Relaxed point defects in Zn5Mg3Pt4O16 (P2/m)

Each is one defect in a periodic cell, named by the atoms that it adds and removes. Nearby atoms may have rearranged, and its site needn't be the most stable one. Unless it was free, the lattice is the bulk crystal's, which may come from another functional.

One Mg vacancy (Mg11O64Pt16Zn20, charge -2), loosely relaxed in r2SCAN:
111
Lattice="-11.806 0 0.0227 -5.8717 6.1288 -8.5216 -5.8717 -6.1288 -8.5216" pbc="T T T"
Zn -23.39 -0.001 -16.943
Pt -19.152 -1.526 -14.893
Pt -13.24 -1.534 -14.895
O -17.811 -0.001 -14.882
O -14.585 -0.001 -14.922
O -11.906 -0.001 -14.863
Pt -19.151 1.523 -14.891
Pt -13.24 1.532 -14.895
O -20.452 -0.001 -14.814
Zn -16.212 -0.001 -13.652
Zn -10.223 -0.001 -13.661
O -13.244 -1.676 -12.861
O -13.244 1.672 -12.862
Mg -20.61 -3.058 -12.758
O -19.148 -1.675 -12.833
O -19.148 1.672 -12.833
Mg -20.61 3.056 -12.758
O -16.18 -1.667 -12.678
O -10.287 -1.67 -12.678
O -16.18 1.667 -12.678
O -10.287 1.671 -12.678
Zn -19.155 -0.001 -11.909
Zn -13.239 -0.001 -11.91
O -17.532 -3.05 -10.673
O -14.837 -3.058 -10.683
O -11.625 -3.064 -10.684
O -8.932 -3.067 -10.674
Pt -16.182 -1.532 -10.65
Pt -10.279 -1.538 -10.653
O -17.52 -0.001 -10.652
O -11.615 -0.001 -10.657
Pt -16.181 1.532 -10.65
Pt -10.28 1.537 -10.653
O -17.532 3.049 -10.674
O -14.836 3.057 -10.683
O -11.625 3.063 -10.684
O -8.932 3.066 -10.674
O -14.83 -0.001 -10.617
O -8.94 0 -10.615
Zn -13.268 -3.068 -9.376
Zn -7.283 -3.091 -9.386
Zn -13.262 3.07 -9.377
Zn -7.282 3.091 -9.386
O -16.271 -4.638 -8.658
O -16.275 4.633 -8.658
O -10.286 -4.738 -8.646
O -16.184 -1.399 -8.622
O -10.285 -1.416 -8.625
O -16.185 1.395 -8.622
O -10.285 1.413 -8.625
O -10.286 4.734 -8.646
Zn -17.681 -0.001 -8.51
Mg -14.727 0 -8.506
Zn -11.773 0 -8.504
Mg -8.824 -0.001 -8.517
O -7.361 -4.736 -8.39
O -13.178 -4.634 -8.355
O -13.27 -1.396 -8.391
O -7.363 -1.414 -8.41
O -13.27 1.398 -8.391
O -7.363 1.415 -8.41
O -13.181 4.637 -8.356
O -7.361 4.736 -8.39
Zn -16.188 -3.07 -7.635
Zn -10.366 -3.092 -7.65
Zn -16.187 3.068 -7.636
Zn -10.364 3.09 -7.649
O -8.716 -3.068 -6.362
O -6.023 -3.064 -6.352
Pt -13.272 -1.532 -6.362
Pt -7.369 -1.538 -6.382
O -14.624 -0.001 -6.396
O -11.934 0 -6.362
O -8.708 -0.001 -6.42
O -6.033 -0.001 -6.379
Pt -13.273 1.532 -6.363
Pt -7.368 1.537 -6.382
O -8.716 3.066 -6.361
O -6.023 3.062 -6.352
O -14.616 -3.059 -6.33
O -11.922 -3.051 -6.34
O -11.922 3.049 -6.34
O -14.618 3.057 -6.33
Zn -10.3 0 -5.103
Zn -4.409 0 -5.126
O -7.361 -1.673 -4.357
O -7.362 1.669 -4.358
Mg -8.844 -3.058 -4.255
Mg -5.888 -3.065 -4.257
O -13.274 -1.668 -4.335
O -13.275 1.666 -4.335
Mg -8.845 3.056 -4.255
Mg -5.888 3.064 -4.257
Mg -11.791 -3.065 -4.246
O -10.306 -1.674 -4.18
O -4.404 -1.674 -4.174
O -10.307 1.674 -4.18
O -4.404 1.674 -4.174
Mg -11.792 3.064 -4.246
Zn -13.242 -0.001 -3.362
Zn -7.424 -0.001 -3.375
O -9.002 -0.001 -2.199
O -5.742 -0.001 -2.172
Pt -10.302 -1.526 -2.121
Pt -4.408 -1.534 -2.14
O -11.643 -0.001 -2.132
O -3.063 -0.001 -2.114
Pt -10.303 1.524 -2.121
Pt -4.408 1.532 -2.14
Zn -6.062 0 -0.069
Mg -2.951 -0.001 0.003

One Mg vacancy (Mg11O64Pt16Zn20, charge -1, atomic moments summing to 0.9 μB), loosely relaxed in r2SCAN:
111
Lattice="-11.806 0 0.0227 -5.8717 6.1288 -8.5216 -5.8717 -6.1288 -8.5216" pbc="T T T"
Zn -23.389 -0.001 -16.938
Pt -19.158 -1.518 -14.897
Pt -13.237 -1.533 -14.9
O -17.818 0.001 -14.896
O -14.582 -0.001 -14.925
O -11.902 0 -14.874
Pt -19.159 1.52 -14.898
Pt -13.239 1.532 -14.9
O -20.461 0 -14.823
Zn -16.206 0 -13.655
Zn -10.248 -0.001 -13.646
O -19.147 -1.67 -12.857
O -13.243 -1.674 -12.867
O -19.147 1.666 -12.857
O -13.243 1.67 -12.867
Mg -8.805 -3.063 -12.779
Mg -8.805 3.062 -12.778
O -16.182 -1.667 -12.68
O -10.282 -1.671 -12.678
O -16.183 1.667 -12.68
O -10.281 1.671 -12.678
Zn -19.151 -0.001 -11.905
Zn -13.236 -0.002 -11.912
O -17.52 -3.064 -10.671
O -14.832 -3.062 -10.679
O -11.625 -3.064 -10.681
O -8.932 -3.069 -10.675
Pt -16.18 -1.533 -10.652
Pt -10.278 -1.539 -10.654
O -17.517 -0.002 -10.658
O -11.613 -0.001 -10.657
Pt -16.181 1.531 -10.652
Pt -10.277 1.537 -10.654
O -17.52 3.062 -10.671
O -14.833 3.06 -10.679
O -11.625 3.062 -10.681
O -8.931 3.068 -10.675
O -14.833 -0.001 -10.62
O -8.938 -0.001 -10.621
Zn -13.256 -3.053 -9.389
Zn -7.291 -3.086 -9.388
Zn -13.255 3.053 -9.388
Zn -7.29 3.086 -9.387
O -16.255 -4.634 -8.661
O -16.257 4.629 -8.66
O -10.297 -4.737 -8.641
O -16.185 -1.4 -8.626
O -10.286 -1.416 -8.626
O -16.185 1.397 -8.626
O -10.286 1.413 -8.626
O -10.297 4.733 -8.641
Zn -17.682 -0.001 -8.511
Mg -14.727 -0.001 -8.506
Zn -11.773 -0.001 -8.503
Mg -8.824 -0.001 -8.517
O -7.351 -4.734 -8.395
O -13.196 -4.63 -8.352
O -13.269 -1.398 -8.387
O -7.362 -1.414 -8.409
O -13.269 1.399 -8.387
O -7.362 1.414 -8.409
O -13.199 4.633 -8.352
O -7.35 4.735 -8.395
Zn -16.198 -3.054 -7.625
Zn -10.357 -3.088 -7.648
Zn -16.198 3.051 -7.624
Zn -10.356 3.086 -7.647
O -8.716 -3.069 -6.361
O -6.023 -3.064 -6.355
Pt -13.274 -1.533 -6.362
Pt -7.37 -1.539 -6.38
O -14.621 -0.001 -6.393
O -11.937 -0.001 -6.356
O -8.71 -0.001 -6.414
O -6.035 -0.001 -6.379
Pt -13.274 1.531 -6.362
Pt -7.37 1.538 -6.381
O -8.716 3.068 -6.361
O -6.023 3.062 -6.355
O -14.622 -3.062 -6.333
O -11.933 -3.063 -6.341
O -14.621 3.061 -6.334
O -11.935 3.062 -6.343
Zn -10.303 -0.001 -5.107
Zn -4.412 0 -5.124
O -7.367 -1.673 -4.357
O -7.366 1.67 -4.358
Mg -8.844 -3.063 -4.257
Mg -5.888 -3.065 -4.257
O -13.271 -1.668 -4.333
O -13.272 1.666 -4.333
Mg -8.843 3.061 -4.257
Mg -5.888 3.064 -4.257
Mg -11.792 -3.065 -4.245
O -10.307 -1.668 -4.155
O -4.406 -1.672 -4.169
O -10.307 1.668 -4.157
O -4.405 1.672 -4.17
Mg -11.791 3.064 -4.246
Zn -13.248 -0.001 -3.359
Zn -7.4 -0.001 -3.39
O -8.993 -0.001 -2.19
O -5.746 -0.001 -2.162
Pt -10.295 -1.52 -2.114
Pt -4.41 -1.534 -2.136
O -11.636 -0.001 -2.117
O -3.066 -0.001 -2.111
Pt -10.295 1.518 -2.116
Pt -4.41 1.531 -2.136
Zn -6.064 0 -0.074
Mg -2.952 -0.001 0.004

One Zn vacancy (Mg12O64Pt16Zn19, charge -2), loosely relaxed in r2SCAN:
111
Lattice="-11.806 0 0.0227 -5.8717 6.1288 -8.5216 -5.8717 -6.1288 -8.5216" pbc="T T T"
O -20.478 -0.02 -14.913
O -17.795 0.032 -14.905
O -14.593 0.015 -14.937
O -11.914 -0.005 -14.865
Pt -13.24 1.529 -14.909
Pt -13.259 -1.533 -14.846
Zn -16.189 -0.002 -13.661
Zn -10.277 -0.018 -13.655
O -19.143 1.672 -12.874
O -13.242 1.663 -12.882
Mg -17.659 -3.065 -12.759
Mg -11.764 -3.065 -12.774
O -19.126 -1.664 -12.84
O -13.256 -1.679 -12.8
Mg -8.812 3.064 -12.766
Mg -14.712 -3.065 -12.735
O -16.183 -1.664 -12.665
O -10.281 -1.673 -12.674
O -16.168 1.678 -12.745
O -10.298 1.663 -12.708
Zn -19.145 0.017 -11.892
Zn -13.237 0.002 -11.885
O -17.534 -3.066 -10.66
O -11.609 -3.065 -10.656
O -8.918 -3.065 -10.689
O -17.509 0.004 -10.681
Pt -16.167 1.534 -10.699
Pt -10.304 1.543 -10.675
O -17.467 3.063 -10.692
O -14.813 3.063 -10.727
O -11.666 3.064 -10.693
O -9.024 3.064 -10.733
O -14.845 -3.066 -10.643
Pt -16.184 -1.532 -10.638
Pt -10.27 -1.53 -10.65
O -14.832 -0.017 -10.609
O -11.633 -0.034 -10.641
O -8.942 0.018 -10.634
Zn -13.234 -3.065 -9.379
Zn -7.334 -3.065 -9.402
Zn -13.304 3.064 -9.366
O -16.263 1.468 -8.703
O -16.263 4.659 -8.704
O -16.192 -4.73 -8.608
O -10.259 -4.733 -8.626
O -16.191 -1.402 -8.608
O -10.258 -1.399 -8.626
O -10.292 1.414 -8.646
O -10.291 4.711 -8.646
Zn -11.776 0.001 -8.513
Zn -5.873 0.027 -8.524
Mg -14.77 0.075 -8.491
Mg -8.782 0.074 -8.533
Zn -5.875 3.064 -8.522
Mg -14.77 6.053 -8.492
Mg -8.782 6.053 -8.534
Zn -5.872 6.101 -8.522
O -13.293 -4.731 -8.4
O -7.361 -4.728 -8.418
O -13.293 -1.397 -8.4
O -7.36 -1.4 -8.417
O -13.261 1.416 -8.38
O -13.26 4.714 -8.38
O -7.291 1.469 -8.319
O -7.29 4.66 -8.321
Zn -10.246 3.063 -7.66
Zn -16.221 -3.066 -7.624
Zn -10.318 -3.066 -7.647
Pt -13.283 -4.594 -6.377
O -11.94 -3.065 -6.369
O -8.706 -3.065 -6.382
O -6.019 -3.065 -6.365
Pt -13.282 -1.536 -6.377
Pt -7.369 -1.53 -6.387
O -14.606 0.018 -6.39
O -11.923 -0.033 -6.384
O -8.722 -0.016 -6.416
Pt -13.248 1.552 -6.352
Pt -13.247 4.575 -6.353
O -14.638 -3.065 -6.336
O -6.042 0.005 -6.345
Pt -7.387 1.533 -6.325
O -14.534 3.065 -6.293
O -11.882 3.063 -6.332
O -8.738 3.065 -6.298
O -6.088 3.065 -6.333
Zn -10.318 0.001 -5.139
Zn -4.405 0.018 -5.134
O -13.271 -1.675 -4.352
O -7.37 -1.666 -4.36
Mg -11.788 -3.065 -4.252
Mg -8.84 -3.065 -4.289
Mg -5.894 -3.065 -4.267
O -13.255 1.661 -4.318
O -7.384 1.676 -4.281
Mg -14.74 3.064 -4.26
O -10.297 -1.678 -4.222
O -4.426 -1.662 -4.186
O -4.41 1.674 -4.152
O -10.311 1.665 -4.144
Zn -13.273 -0.019 -3.371
Zn -7.365 -0.003 -3.364
Pt -10.296 -1.538 -2.177
Pt -4.433 -1.545 -2.153
O -11.637 -0.006 -2.159
O -8.96 0.014 -2.088
O -5.761 0.032 -2.12
O -3.07 -0.019 -2.113
Pt -10.312 1.529 -2.117
Pt -4.399 1.528 -2.128
Zn -5.904 -0.003 0.009

One Zn vacancy (Mg12O64Pt16Zn19, charge -1, atomic moments summing to 0.9 μB), loosely relaxed in r2SCAN:
111
Lattice="-11.806 0 0.0227 -5.8717 6.1288 -8.5216 -5.8717 -6.1288 -8.5216" pbc="T T T"
Pt -13.255 -1.53 -14.856
O -20.481 -0.019 -14.916
O -17.792 0.032 -14.906
O -14.594 0.014 -14.937
O -11.911 -0.004 -14.868
Pt -13.242 1.525 -14.905
Zn -16.191 -0.001 -13.657
Zn -10.27 -0.017 -13.65
O -19.145 1.671 -12.875
O -13.246 1.663 -12.883
O -19.124 -1.663 -12.847
O -13.252 -1.676 -12.823
Mg -8.814 3.063 -12.765
Mg -14.711 -3.065 -12.74
O -16.179 -1.665 -12.663
O -10.279 -1.673 -12.673
O -16.172 1.674 -12.722
O -10.3 1.662 -12.7
Zn -19.153 0.016 -11.897
Zn -13.234 0 -11.888
O -17.532 -3.064 -10.664
O -11.61 -3.064 -10.664
O -8.917 -3.065 -10.689
Pt -10.271 -1.53 -10.65
O -17.512 0.002 -10.679
Pt -16.172 1.533 -10.69
Pt -10.305 1.546 -10.671
O -17.472 3.064 -10.677
O -14.82 3.064 -10.716
O -11.666 3.064 -10.69
O -9.023 3.064 -10.725
O -14.845 -3.066 -10.648
Pt -16.183 -1.531 -10.64
O -14.833 -0.015 -10.61
O -11.632 -0.033 -10.642
O -8.942 0.018 -10.631
Zn -13.225 -3.066 -9.385
Zn -7.331 -3.066 -9.414
Zn -13.29 3.063 -9.37
O -16.275 1.451 -8.701
O -16.281 4.677 -8.697
O -16.201 -4.73 -8.611
O -10.262 -4.729 -8.627
O -16.201 -1.399 -8.609
O -10.262 -1.4 -8.626
O -10.287 1.414 -8.644
O -10.29 4.714 -8.643
Zn -11.775 -0.001 -8.512
Zn -5.872 0.002 -8.524
Mg -14.759 0.059 -8.493
Mg -8.791 0.061 -8.533
Zn -5.872 3.064 -8.52
Mg -14.761 6.066 -8.493
Mg -8.793 6.067 -8.533
O -13.29 -4.73 -8.4
O -7.352 -4.731 -8.415
O -13.289 -1.401 -8.399
O -7.352 -1.4 -8.414
O -13.262 1.413 -8.383
O -13.264 4.714 -8.381
O -7.271 1.451 -8.327
O -7.278 4.675 -8.323
Zn -10.262 3.064 -7.655
Zn -16.223 -3.065 -7.61
Zn -10.327 -3.064 -7.641
Pt -13.282 -4.599 -6.375
O -11.941 -3.066 -6.361
O -8.706 -3.065 -6.378
O -6.023 -3.066 -6.361
Pt -13.28 -1.532 -6.375
Pt -7.368 -1.527 -6.384
O -14.608 0.017 -6.394
O -11.919 -0.033 -6.384
O -8.721 -0.016 -6.415
Pt -13.247 1.546 -6.355
Pt -13.247 4.582 -6.355
O -14.636 -3.065 -6.337
O -6.037 0.001 -6.347
Pt -7.381 1.527 -6.336
O -14.53 3.064 -6.301
O -11.885 3.064 -6.335
O -8.731 3.063 -6.309
O -6.085 3.064 -6.348
Zn -10.318 -0.001 -5.136
Zn -4.398 0.016 -5.128
O -13.273 -1.674 -4.353
O -7.373 -1.665 -4.362
Mg -8.842 -3.066 -4.284
Mg -5.895 -3.065 -4.263
O -13.253 1.661 -4.326
O -7.382 1.674 -4.302
Mg -14.738 3.064 -4.261
Mg -5.885 3.064 -4.259
Mg -11.796 -3.065 -4.244
O -10.299 -1.676 -4.2
O -4.428 -1.662 -4.179
O -4.408 1.673 -4.152
Mg -11.786 3.064 -4.241
O -10.308 1.664 -4.141
Zn -13.281 -0.017 -3.376
Zn -7.363 -0.001 -3.366
Pt -10.301 -1.533 -2.167
O -11.642 -0.003 -2.157
Pt -4.433 -1.546 -2.15
O -8.963 0.014 -2.089
O -5.761 0.032 -2.121
O -3.071 -0.018 -2.11
Pt -10.314 1.53 -2.119
Pt -4.4 1.53 -2.13
Zn -5.905 0 0.008
Zn -0.002 -0.003 -0.002

One Pt vacancy (Mg12O64Pt15Zn20, charge -4), loosely relaxed in r2SCAN:
111
Lattice="-11.806 0 0.0227 -5.8717 6.1288 -8.5216 -5.8717 -6.1288 -8.5216" pbc="T T T"
Zn -23.525 -0.011 -16.998
Mg -14.707 -0.005 -17.029
O -20.598 -0.199 -14.961
O -17.699 -0.204 -14.911
O -14.572 -0.005 -14.931
O -11.911 -0.005 -14.89
Pt -13.238 1.535 -14.897
Zn -16.283 -0.029 -13.665
Zn -10.148 -0.015 -13.68
O -13.241 -1.674 -12.874
O -13.24 1.679 -12.867
Mg -20.573 2.98 -12.853
Mg -17.709 2.97 -12.872
O -19.143 -1.704 -12.83
O -16.168 -1.695 -12.665
O -10.292 -1.685 -12.677
O -16.145 1.638 -12.682
O -10.319 1.643 -12.685
O -19.144 1.761 -12.459
Zn -19.143 0.017 -12.031
Zn -13.236 0.001 -11.915
O -17.537 -3.065 -10.669
O -14.849 -3.066 -10.685
O -11.607 -3.057 -10.694
O -8.921 -3.057 -10.687
Pt -10.278 -1.528 -10.661
O -11.626 -0.004 -10.658
Pt -16.183 1.532 -10.66
Pt -10.284 1.536 -10.662
O -17.504 3.065 -10.671
O -14.825 3.066 -10.686
O -11.643 3.072 -10.682
O -8.972 3.077 -10.673
Pt -10.279 -4.592 -10.649
Pt -16.181 -1.54 -10.649
O -17.499 -0.009 -10.648
O -14.83 -0.007 -10.617
O -8.955 0.002 -10.618
Zn -7.331 3.039 -9.494
Zn -7.326 -3.069 -9.394
Zn -13.232 3.08 -9.379
Zn -13.225 -3.077 -9.305
O -13.261 -4.816 -8.812
O -16.214 -4.696 -8.621
O -10.226 -4.667 -8.627
O -16.203 -1.398 -8.634
O -10.268 -1.387 -8.644
O -16.188 1.434 -8.626
O -10.281 1.443 -8.627
O -16.18 4.734 -8.635
O -10.309 4.757 -8.628
Zn -17.677 0.006 -8.521
Mg -14.737 0.001 -8.496
Zn -11.763 -0.001 -8.492
Mg -8.825 0.017 -8.528
Mg -14.676 -6.056 -8.408
O -7.355 -4.729 -8.403
O -13.27 -1.39 -8.419
O -7.369 -1.41 -8.4
O -13.27 1.41 -8.395
O -7.36 1.416 -8.407
O -13.276 4.685 -8.369
O -7.366 4.694 -8.416
Zn -11.817 -5.963 -8.326
Zn -16.098 -3.049 -7.589
Zn -10.436 -3.028 -7.6
Zn -16.186 3.1 -7.614
Zn -10.368 3.116 -7.626
O -8.703 -3.058 -6.35
O -6.032 -3.058 -6.353
Pt -13.275 -1.548 -6.375
Pt -7.368 -1.53 -6.371
O -14.655 0.024 -6.418
O -11.902 0.024 -6.387
O -8.715 0.006 -6.415
O -6.027 0.005 -6.382
Pt -13.274 1.526 -6.364
Pt -7.368 1.533 -6.38
O -6.019 3.059 -6.352
Pt -13.278 4.579 -6.357
Pt -7.368 4.591 -6.383
O -14.73 -2.889 -6.299
O -11.814 -2.885 -6.317
O -14.661 3.022 -6.315
O -11.89 3.021 -6.32
O -8.717 3.059 -6.349
Zn -10.349 -0.041 -5.126
Zn -4.37 -0.042 -5.133
O -13.271 -1.655 -4.356
O -7.367 1.666 -4.353
Mg -8.852 -3.058 -4.263
Mg -5.877 -3.055 -4.263
O -7.369 -1.647 -4.337
O -13.274 1.657 -4.332
Mg -11.784 3.054 -4.254
Mg -5.883 3.054 -4.252
Mg -2.946 3.056 -4.269
O -10.308 1.642 -4.153
O -4.413 1.644 -4.162
Mg -8.842 3.049 -4.246
O -10.323 -1.693 -4.147
O -4.402 -1.687 -4.142
Zn -13.273 -0.024 -3.381
Zn -7.361 0.027 -3.299
Pt -10.312 -1.539 -2.13
Pt -4.421 -1.524 -2.124
O -11.657 -0.008 -2.122
O -8.995 -0.009 -2.102
O -5.722 0.008 -2.141
O -3.056 -0.003 -2.092
Pt -10.308 1.531 -2.12

One Pt vacancy (Mg12O64Pt15Zn20, charge -3, atomic moments summing to 0.9 μB), loosely relaxed in r2SCAN:
111
Lattice="-11.806 0 0.0227 -5.8717 6.1288 -8.5216 -5.8717 -6.1288 -8.5216" pbc="T T T"
Zn -23.531 -0.008 -17.004
O -20.609 -0.221 -14.961
Pt -19.152 -1.53 -14.881
O -17.688 -0.23 -14.912
O -14.574 -0.003 -14.931
O -11.912 -0.003 -14.891
Pt -13.238 1.535 -14.898
Zn -16.259 -0.025 -13.654
Zn -10.175 -0.013 -13.672
O -13.242 -1.674 -12.875
O -13.241 1.677 -12.87
Mg -17.7 2.978 -12.85
O -19.144 -1.694 -12.838
Mg -20.581 2.986 -12.836
O -16.17 -1.693 -12.665
O -10.29 -1.684 -12.676
O -16.147 1.642 -12.68
O -10.316 1.646 -12.685
O -19.143 1.745 -12.53
Zn -19.144 0.018 -12.003
Zn -13.236 0.001 -11.915
Pt -10.28 -4.592 -10.65
O -17.534 -3.064 -10.669
O -14.849 -3.068 -10.683
O -11.609 -3.058 -10.694
O -8.923 -3.057 -10.686
Pt -10.278 -1.53 -10.661
O -11.625 -0.004 -10.657
Pt -16.179 1.529 -10.656
Pt -10.286 1.537 -10.661
O -17.505 3.063 -10.67
O -14.828 3.066 -10.681
O -11.642 3.072 -10.68
O -8.965 3.073 -10.675
Pt -16.18 -1.538 -10.65
O -17.5 -0.009 -10.648
O -14.829 -0.008 -10.616
O -8.954 0.002 -10.619
Zn -7.328 3.042 -9.478
Zn -7.325 -3.067 -9.397
Zn -13.232 3.077 -9.379
Zn -13.22 -3.081 -9.331
O -13.255 -4.801 -8.744
O -16.209 -4.697 -8.62
O -10.234 -4.673 -8.626
O -16.201 -1.398 -8.632
O -10.272 -1.387 -8.643
O -16.186 1.429 -8.624
O -10.284 1.44 -8.627
O -16.18 4.733 -8.633
O -10.314 4.758 -8.633
Zn -17.68 0.007 -8.52
Mg -14.735 -0.001 -8.5
Zn -11.766 0 -8.497
Mg -8.825 0.016 -8.528
Mg -8.831 6.125 -8.512
Mg -14.683 -6.061 -8.424
O -7.355 -4.726 -8.404
O -13.269 -1.403 -8.412
O -7.369 -1.41 -8.401
O -13.269 1.408 -8.392
O -7.36 1.415 -8.407
O -13.276 4.694 -8.37
O -7.365 4.699 -8.414
Zn -11.81 -5.981 -8.345
Zn -16.129 -3.049 -7.599
Zn -10.403 -3.029 -7.609
Zn -16.197 3.094 -7.617
Zn -10.362 3.113 -7.632
O -8.704 -3.058 -6.351
O -6.03 -3.059 -6.355
Pt -13.271 -1.567 -6.375
Pt -7.367 -1.528 -6.372
O -14.636 0.006 -6.409
O -11.92 0.009 -6.376
O -8.715 0.005 -6.413
O -6.028 0.005 -6.38
Pt -13.275 1.528 -6.363
Pt -7.368 1.533 -6.38
O -8.719 3.06 -6.352
O -6.021 3.06 -6.354
Pt -7.369 4.592 -6.382
O -14.729 -2.869 -6.306
O -11.805 -2.859 -6.317
O -14.646 3.036 -6.32
O -11.908 3.037 -6.328
Zn -10.338 -0.035 -5.119
Zn -4.381 -0.035 -5.128
O -13.272 -1.663 -4.356
O -7.367 1.666 -4.354
Mg -8.847 -3.059 -4.259
Mg -5.881 -3.057 -4.26
O -7.369 -1.649 -4.34
O -13.274 1.658 -4.333
Mg -11.787 3.055 -4.251
Mg -5.885 3.056 -4.253
Mg -2.945 3.057 -4.265
O -10.31 1.647 -4.154
O -4.412 1.648 -4.162
Mg -8.841 3.05 -4.248
O -10.322 -1.691 -4.146
O -4.403 -1.686 -4.146
Zn -13.274 -0.023 -3.381
Zn -7.36 0.023 -3.313
Pt -10.312 -1.537 -2.128
Pt -4.419 -1.527 -2.127
O -11.656 -0.008 -2.123
O -8.99 -0.007 -2.1
O -5.724 0.007 -2.136
O -3.059 -0.003 -2.096
Pt -10.311 1.528 -2.121

One interstitial O atom (Mg12O65Pt16Zn20, charge -2), loosely relaxed in r2SCAN:
113
Lattice="-11.806 0 0.0227 -5.8717 6.1288 -8.5216 -5.8717 -6.1288 -8.5216" pbc="T T T"
Mg -20.594 0.02 -16.992
Zn -11.741 0.026 -17.001
O -17.757 -0.08 -14.877
O -14.63 -0.075 -14.927
O -20.467 -0.008 -14.903
O -11.921 -0.007 -14.877
Pt -19.07 1.503 -14.87
Pt -13.309 1.502 -14.869
Zn -10.275 -0.012 -13.658
Zn -16.18 -0.029 -13.646
O -13.235 -1.692 -12.86
O -19.147 -1.69 -12.85
O -16.181 -1.71 -12.755
O -19.147 1.665 -12.844
O -13.262 1.662 -12.843
O -10.278 -1.703 -12.71
O -10.289 1.665 -12.701
Mg -17.673 3.045 -12.737
Mg -14.731 3.046 -12.744
O -16.194 1.644 -12.649
Zn -19.132 -0.01 -11.904
Zn -13.246 -0.016 -11.91
O -17.536 -3.067 -10.685
O -14.833 -3.069 -10.69
O -11.622 -3.093 -10.701
O -8.928 -3.094 -10.706
Pt -10.275 -1.56 -10.682
Pt -16.184 -1.529 -10.716
O -17.523 -0.006 -10.66
O -11.608 -0.024 -10.681
Pt -10.277 1.522 -10.67
O -8.932 3.044 -10.66
Pt -16.186 -4.589 -10.622
O -14.837 -0.003 -10.627
O -8.938 -0.021 -10.645
Pt -16.187 1.519 -10.622
O -11.632 3.04 -10.648
O -17.53 3.058 -10.635
O -14.846 3.06 -10.641
Pt -16.189 4.595 -10.609
Pt -10.283 4.565 -10.569
Zn -13.242 -3.086 -9.387
Zn -7.309 -3.082 -9.39
Zn -13.23 3.049 -9.372
Zn -7.338 3.044 -9.381
O -16.188 -1.415 -8.777
O -10.279 -1.428 -8.659
O -16.186 -4.671 -8.581
O -10.275 -4.718 -8.644
O -16.18 1.397 -8.592
O -10.276 1.409 -8.643
O -16.188 4.729 -8.582
Zn -11.763 -0.006 -8.527
Mg -8.822 -0.01 -8.531
O -10.279 4.728 -8.52
Zn -11.755 6.102 -8.473
Mg -8.831 6.107 -8.487
O -13.224 -4.737 -8.385
O -7.391 -4.73 -8.384
O -13.228 -1.431 -8.397
O -7.395 -1.435 -8.392
Mg -14.741 -0.053 -8.449
Zn -5.827 -0.071 -8.425
O -13.249 1.389 -8.4
O -7.363 1.385 -8.405
O -13.276 4.705 -8.384
O -7.356 4.706 -8.394
Zn -10.32 -3.073 -7.64
Zn -16.228 -2.989 -7.56
Zn -16.222 3.054 -7.596
Zn -10.321 3.06 -7.601
O -14.463 -3.135 -6.36
O -4.388 -1.56 -6.367
Pt -13.203 -1.55 -6.366
Pt -7.438 -1.549 -6.362
O -14.468 0.036 -6.394
O -11.869 0.002 -6.375
O -8.777 0.004 -6.42
O -6.176 0.032 -6.361
Pt -13.202 1.535 -6.373
Pt -7.434 1.534 -6.38
O -6.036 3.041 -6.356
Pt -13.255 4.577 -6.356
Pt -7.382 4.579 -6.367
O -11.858 -3.095 -6.319
O -8.781 -3.097 -6.318
O -6.171 -3.126 -6.337
O -14.601 3.041 -6.34
O -11.872 3.11 -6.327
O -8.757 3.101 -6.336
Zn -4.414 -0.096 -5.181
Zn -10.309 -0.022 -5.09
Mg -14.787 -3.019 -4.32
Mg -5.888 -3.036 -4.283
O -13.251 -1.674 -4.335
O -7.414 -1.675 -4.331
O -13.24 1.655 -4.338
O -7.398 1.655 -4.344
Mg -14.74 3.017 -4.261
Mg -5.888 3.018 -4.276
Mg -11.778 3.056 -4.257
Mg -8.851 3.054 -4.262
O -4.408 1.599 -4.188
O -10.324 -1.683 -4.11
O -10.311 1.643 -4.125
O -4.431 -1.677 -3.98
Zn -13.294 -0.01 -3.371
Zn -7.351 -0.008 -3.372
O -11.654 0.002 -2.089
O -8.972 0.001 -2.057
O -5.753 -0.02 -2.098
O -3.059 -0.025 -2.069
Pt -4.406 1.5 -2.146
